Relaxed crystal structures

Ag3B2 (P4/mmm), relaxed in r2SCAN:
{"group": "P4/mmm", "cell": {"a": 4.66, "c": 3.208}, "sites": [["Ag", "1a", 0, 0, 0], ["Ag", "2e", 0, 0.5, 0.5], ["B", "2h", 0.5, 0.5, 0.2518]]}

Ag3B2 (P-3), relaxed in r2SCAN:
{"group": "P-3", "cell": {"a": 4.963, "c": 37.361}, "sites": [["B", "6g", 0.4503, 0.5487, 0.0194], ["B", "6g", 0.5293, 0.4705, 0.0638], ["B", "6g", 0.1371, 0.8626, 0.0477], ["B", "6g", 0.2175, 0.7813, 0.0912], ["Ag", "6g", 0.3225, 1.0003, 0.1464], ["Ag", "2c", 0, 0, 0.2122], ["Ag", "2d", "1/3", "2/3", 0.2114], ["Ag", "2d", "2/3", "1/3", 0.2092], ["Ag", "6g", 0.6661, 0.0016, 0.2753], ["Ag", "6g", 0.3325, -0.0009, 0.3395], ["Ag", "2c", 0, 0, 0.4037], ["Ag", "2d", "1/3", "2/3", 0.4039], ["Ag", "2d", "2/3", "1/3", 0.4035], ["Ag", "6g", 0.6669, 0.0005, 0.4679]]}

Ag3B2 (P-1), relaxed in r2SCAN:
{"group": "P-1", "cell": {"a": 5.074, "b": 5.057, "c": 37.001, "alpha": 87.04, "beta": 93.13, "gamma": 57.98}, "sites": [["B", "2i", 0.3406, 0.1955, 0.0918], ["B", "2i", 0.2019, 0.4698, 0.054], ["B", "2i", 0.5563, 0.1161, 0.0539], ["B", "2i", 0.1542, -0.0019, 0.0933], ["B", "2i", 0.9017, 0.4392, 0.0297], ["B", "2i", 0.4873, 0.8544, 0.0298], ["B", "2i", 0.0775, 0.0501, 0.0167], ["B", "2i", 0.8722, 0.1412, 0.0551], ["B", "2i", 0.2319, 0.7824, 0.0554], ["B", "2i", 0.2771, 0.255, 0.0143], ["B", "2i", 0.9233, 0.4214, 0.0779], ["B", "2i", 0.55, 0.7982, 0.078], ["Ag", "2i", -0.0643, 0.2156, 0.1465], ["Ag", "2i", 0.2688, 0.5632, 0.139], ["Ag", "2i", 0.6125, 0.8967, 0.1465], ["Ag", "2i", 0.6481, 0.5173, 0.2088], ["Ag", "2i", -0.0153, 0.8445, 0.2098], ["Ag", "2i", 0.3132, 0.1896, 0.2093], ["Ag", "2i", 0.3576, 0.8079, 0.2736], ["Ag", "2i", 0.6902, 0.1428, 0.2738], ["Ag", "2i", 0.0253, 0.4743, 0.2742], ["Ag", "2i", 0.0652, 0.1005, 0.3384], ["Ag", "2i", 0.3993, 0.4339, 0.3387], ["Ag", "2i", 0.7309, 0.7678, 0.3384], ["Ag", "2i", 0.7736, 0.3934, 0.4032], ["Ag", "2i", 0.1051, 0.7275, 0.403], ["Ag", "2i", 0.4392, 0.0604, 0.4031], ["Ag", "2i", 0.4793, 0.6868, 0.4676], ["Ag", "2i", 0.813, 0.0196, 0.4677], ["Ag", "2i", 0.1468, 0.3537, 0.4677]]}

Ag3B2 (P-1), relaxed in r2SCAN:
{"group": "P-1", "cell": {"a": 4.966, "b": 5.071, "c": 40.533, "alpha": 92.45, "beta": 89.86, "gamma": 58.5}, "sites": [["B", "2i", 0.275, 0.2991, 0.0856], ["B", "2i", 0.1494, 0.5362, 0.0495], ["B", "2i", 0.4984, 0.1809, 0.0487], ["B", "2i", 0.0222, 0.1354, 0.0866], ["B", "2i", 0.8697, 0.4792, 0.0276], ["B", "2i", 0.4562, 0.8925, 0.0275], ["B", "2i", 0.0611, 0.0692, 0.0152], ["B", "2i", 0.8138, 0.2164, 0.0502], ["B", "2i", 0.1698, 0.8565, 0.0509], ["B", "2i", 0.2601, 0.2752, 0.0128], ["B", "2i", 0.8408, 0.5279, 0.0717], ["B", "2i", 0.4665, 0.8924, 0.0718], ["B", "2i", 0.6395, 0.2261, 0.1033], ["Ag", "2i", 0.9602, 0.0897, 0.1465], ["Ag", "2i", 0.2905, 0.4348, 0.1467], ["Ag", "2i", 0.6253, -0.2384, 0.147], ["Ag", "2i", 0.606, 0.4661, 0.2051], ["Ag", "2i", 0.9403, -0.2006, 0.205], ["Ag", "2i", 0.2701, 0.1347, 0.2049], ["Ag", "2i", 0.2521, -0.16, 0.2639], ["Ag", "2i", 0.5842, 0.1729, 0.2639], ["Ag", "2i", 0.9171, 0.508, 0.2639], ["Ag", "2i", 0.8969, 0.2136, 0.3228], ["Ag", "2i", 0.2297, 0.547, 0.3229], ["Ag", "2i", 0.5631, -0.1193, 0.3231], ["Ag", "2i", 0.542, 0.5871, 0.3819], ["Ag", "2i", 0.8753, -0.079, 0.382], ["Ag", "2i", 0.2086, 0.2541, 0.382], ["Ag", "2i", 0.1878, -0.04, 0.441], ["Ag", "2i", 0.5207, 0.2938, 0.441], ["Ag", "2i", 0.8539, 0.6273, 0.4409], ["Ag", "2i", 0.8337, 0.3332, 0.5], ["Ag", "1f", 0.5, 0, 0.5]]}

Ag3B2 (P-3), relaxed in r2SCAN:
{"group": "P-3", "cell": {"a": 5.033, "c": 12.755}, "sites": [["B", "6g", 0.3313, 0, 0], ["B", "2d", "1/3", "2/3", 0.0386], ["Ag", "2c", 0, 0, 0.2191], ["Ag", "2d", "1/3", "2/3", 0.2212], ["Ag", "2d", "2/3", "1/3", 0.2296], ["Ag", "6g", 0.3286, -0.0049, 0.4075]]}

Ag3B2 (P4/mbm), relaxed in r2SCAN:
{"group": "P4/mbm", "cell": {"a": 5.843, "c": 3.862}, "sites": [["Ag", "2a", 0, 0, 0], ["Ag", "4h", 0.2286, 0.7286, 0.5], ["B", "4g", 0.4023, 0.9023, 0]]}

Ag3B2 (P-3), relaxed in r2SCAN:
{"group": "P-3", "cell": {"a": 4.911, "c": 41.021}, "sites": [["B", "6g", 0.4509, 0.5491, 0.0176], ["B", "6g", 0.5286, 0.4698, 0.0585], ["B", "6g", 0.139, 0.8622, 0.0433], ["B", "6g", 0.205, 0.8005, 0.0853], ["B", "2c", 0, 0, 0.1021], ["Ag", "6g", 0.3307, -0.0003, 0.1467], ["Ag", "2c", 0, 0, 0.2055], ["Ag", "2d", "1/3", "2/3", 0.2056], ["Ag", "2d", "2/3", "1/3", 0.2046], ["Ag", "6g", 0.6671, 0.0009, 0.264], ["Ag", "6g", 0.3334, -0.0005, 0.323], ["Ag", "2c", 0, 0, 0.3818], ["Ag", "2d", "1/3", "2/3", 0.382], ["Ag", "2d", "2/3", "1/3", 0.3819], ["Ag", "6g", 0.6668, 0.0003, 0.4409], ["Ag", "1b", 0, 0, 0.5], ["Ag", "2d", "1/3", "2/3", 0.4999]]}

Ag3B2 (P-1), relaxed in r2SCAN:
{"group": "P-1", "cell": {"a": 5.077, "b": 5.051, "c": 49.646, "alpha": 89.46, "beta": 90.25, "gamma": 56.98}, "sites": [["B", "2i", 0.2854, 0.266, 0.0693], ["B", "2i", 0.1625, 0.5057, 0.0403], ["B", "2i", 0.5212, 0.1476, 0.0404], ["B", "2i", 0.0937, 0.0593, 0.0694], ["B", "2i", 0.8761, 0.4617, 0.0227], ["B", "2i", 0.471, 0.8655, 0.0224], ["B", "2i", 0.0657, 0.0598, 0.0124], ["B", "2i", 0.8357, 0.1757, 0.041], ["B", "2i", 0.1955, 0.817, 0.0407], ["B", "2i", 0.2674, 0.262, 0.011], ["B", "2i", 0.8823, 0.4601, 0.059], ["B", "2i", 0.4824, 0.8577, 0.0585], ["B", "2i", 0.4228, 0.3749, 0.0954], ["B", "2i", 0.6232, 0.5726, 0.0931], ["B", "2i", 0.2241, 0.801, 0.1007], ["B", "2i", 0.8374, 0.1661, 0.0996], ["Ag", "2i", 0.9584, 0.245, 0.141], ["Ag", "2i", 0.2705, 0.5664, 0.1421], ["Ag", "2i", 0.6181, -0.0875, 0.1246], ["Ag", "2i", 0.5917, 0.6039, 0.187], ["Ag", "2i", 0.9173, -0.0678, 0.1874], ["Ag", "2i", 0.2568, 0.2624, 0.1886], ["Ag", "2i", 0.2428, -0.0587, 0.2358], ["Ag", "2i", 0.5765, 0.2759, 0.2357], ["Ag", "2i", 0.9071, 0.6109, 0.236], ["Ag", "2i", 0.8953, 0.2861, 0.2838], ["Ag", "2i", 0.229, 0.6194, 0.2839], ["Ag", "2i", 0.5618, -0.0466, 0.2839], ["Ag", "2i", 0.548, 0.6304, 0.3319], ["Ag", "2i", 0.8812, -0.0362, 0.3319], ["Ag", "2i", 0.2144, 0.2973, 0.3319], ["Ag", "2i", 0.201, -0.0261, 0.3799], ["Ag", "2i", 0.5343, 0.3073, 0.3799], ["Ag", "2i", 0.8676, 0.6406, 0.38], ["Ag", "2i", 0.8538, 0.3178, 0.428], ["Ag", "2i", 0.1871, 0.6513, 0.428], ["Ag", "2i", 0.5205, -0.0155, 0.428], ["Ag", "2i", 0.5071, 0.6614, 0.476], ["Ag", "2i", 0.8403, -0.0054, 0.476], ["Ag", "2i", 0.1738, 0.328, 0.476]]}

Ag3B2 (P-1), relaxed in r2SCAN:
{"group": "P-1", "cell": {"a": 5.048, "b": 5.049, "c": 48.537, "alpha": 91.94, "beta": 92.06, "gamma": 59.61}, "sites": [["B", "2i", 0.1158, 0.1146, 0.0286], ["B", "2i", 0.9896, 0.3404, -0.0007], ["B", "2i", 0.3403, 0.9897, -0.0007], ["B", "2i", 0.9124, 0.9111, 0.0305], ["B", "2i", 0.7163, 0.2961, 0.0184], ["B", "2i", 0.297, 0.7155, 0.0184], ["B", "2i", 0.3568, 0.703, 0.0814], ["B", "2i", 0.7061, 0.3537, 0.0814], ["B", "2i", 0.0747, 0.6476, 0.063], ["B", "2i", 0.6501, 0.0722, 0.063], ["B", "2i", 0.2486, 0.2464, 0.0541], ["B", "2i", 0.0235, 0.3832, 0.0832], ["B", "2i", 0.3865, 0.0203, 0.0832], ["B", "2i", 0.4576, 0.4556, 0.0517], ["B", "2i", 0.045, 0.6983, 0.098], ["B", "2i", 0.7018, 0.0416, 0.098], ["Ag", "2i", -0.0752, -0.0817, 0.14], ["Ag", "2i", 0.2526, 0.248, 0.1295], ["Ag", "2i", 0.5773, 0.5707, 0.1292], ["Ag", "2i", 0.5864, 0.2686, 0.1831], ["Ag", "2i", -0.0658, 0.5702, 0.1823], ["Ag", "2i", 0.2837, -0.08, 0.1827], ["Ag", "2i", 0.2745, 0.6019, 0.2316], ["Ag", "2i", 0.6131, -0.0681, 0.2316], ["Ag", "2i", -0.0557, 0.2649, 0.2317], ["Ag", "2i", -0.0463, -0.0545, 0.2806], ["Ag", "2i", 0.2874, 0.2787, 0.2803], ["Ag", "2i", 0.6202, 0.612, 0.2804], ["Ag", "2i", 0.6308, 0.2907, 0.3292], ["Ag", "2i", -0.0356, 0.6233, 0.3292], ["Ag", "2i", 0.2981, -0.0427, 0.3292], ["Ag", "2i", 0.3074, 0.6363, 0.378], ["Ag", "2i", 0.6415, -0.0308, 0.378], ["Ag", "2i", -0.0256, 0.3028, 0.378], ["Ag", "2i", -0.015, -0.0185, 0.4268], ["Ag", "2i", 0.3184, 0.3147, 0.4268], ["Ag", "2i", 0.6515, 0.6478, 0.4268], ["Ag", "2i", 0.6615, 0.3272, 0.4756], ["Ag", "2i", -0.0053, 0.6606, 0.4756], ["Ag", "2i", 0.328, -0.0058, 0.4756]]}

Ag3B2 (P-3), relaxed in r2SCAN:
{"group": "P-3", "cell": {"a": 4.905, "c": 50.822}, "sites": [["B", "6g", 0.8818, 0.1192, 0.0268], ["B", "6g", 0.1961, 0.8034, 0.0059], ["B", "6g", 0.7867, 0.2158, 0.0555], ["B", "6g", 0.8722, 0.132, 0.0884], ["B", "6g", 0.4698, 0.5276, 0.0773], ["B", "2d", "2/3", "1/3", 0.1068], ["Ag", "6g", 0.3379, 0.0061, 0.1428], ["Ag", "2c", 0, 0, 0.1901], ["Ag", "2d", "1/3", "2/3", 0.1895], ["Ag", "2d", "2/3", "1/3", 0.1914], ["Ag", "6g", 0.6662, -0.0014, 0.2379], ["Ag", "6g", 0.3334, 0.0002, 0.2856], ["Ag", "2c", 0, 0, 0.3332], ["Ag", "2d", "1/3", "2/3", 0.3332], ["Ag", "2d", "2/3", "1/3", 0.3332], ["Ag", "6g", 0.6666, 0, 0.3809], ["Ag", "2c", 0, 0, 0.4285], ["Ag", "2d", "1/3", "2/3", 0.4285], ["Ag", "2d", "2/3", "1/3", 0.4287], ["Ag", "6g", 0.3332, -0.0002, 0.4762]]}

Ag3B2 (P21/c), relaxed in r2SCAN:
{"group": "P2_1/c", "cell": {"a": 62.095, "b": 2.94, "c": 5.791, "beta": 88.48}, "sites": [["Ag", "4e", 0.0164, 0.25, 0.3703], ["Ag", "4e", 0.0492, 0.75, 0.1109], ["Ag", "4e", 0.082, 0.25, 0.3516], ["Ag", "4e", 0.1148, 0.7501, 0.0922], ["Ag", "4e", 0.1476, 0.2499, 0.3328], ["Ag", "4e", 0.1805, 0.75, 0.0734], ["Ag", "4e", 0.2133, 0.25, 0.3139], ["Ag", "4e", 0.2461, 0.7501, 0.0545], ["Ag", "4e", 0.2789, 0.2499, 0.2951], ["Ag", "4e", 0.3116, 0.7498, 0.0356], ["Ag", "4e", 0.3445, 0.2536, 0.7761], ["Ag", "4e", 0.3792, 0.8973, 0.5195], ["B", "4e", 0.4111, 0.0061, 1.0289], ["B", "4e", 0.4144, -0.0002, 0.3352], ["B", "4e", 0.434, 0.4969, 0.3628], ["B", "4e", 0.4367, 0.005, 0.1685], ["B", "4e", 0.4613, 0.0542, 1.0138], ["B", "4e", 0.4751, 0.2411, 0.7601], ["B", "4e", 0.4758, 0.5722, 1.0063], ["B", "4e", 0.4999, 0.0026, 0.3395]]}
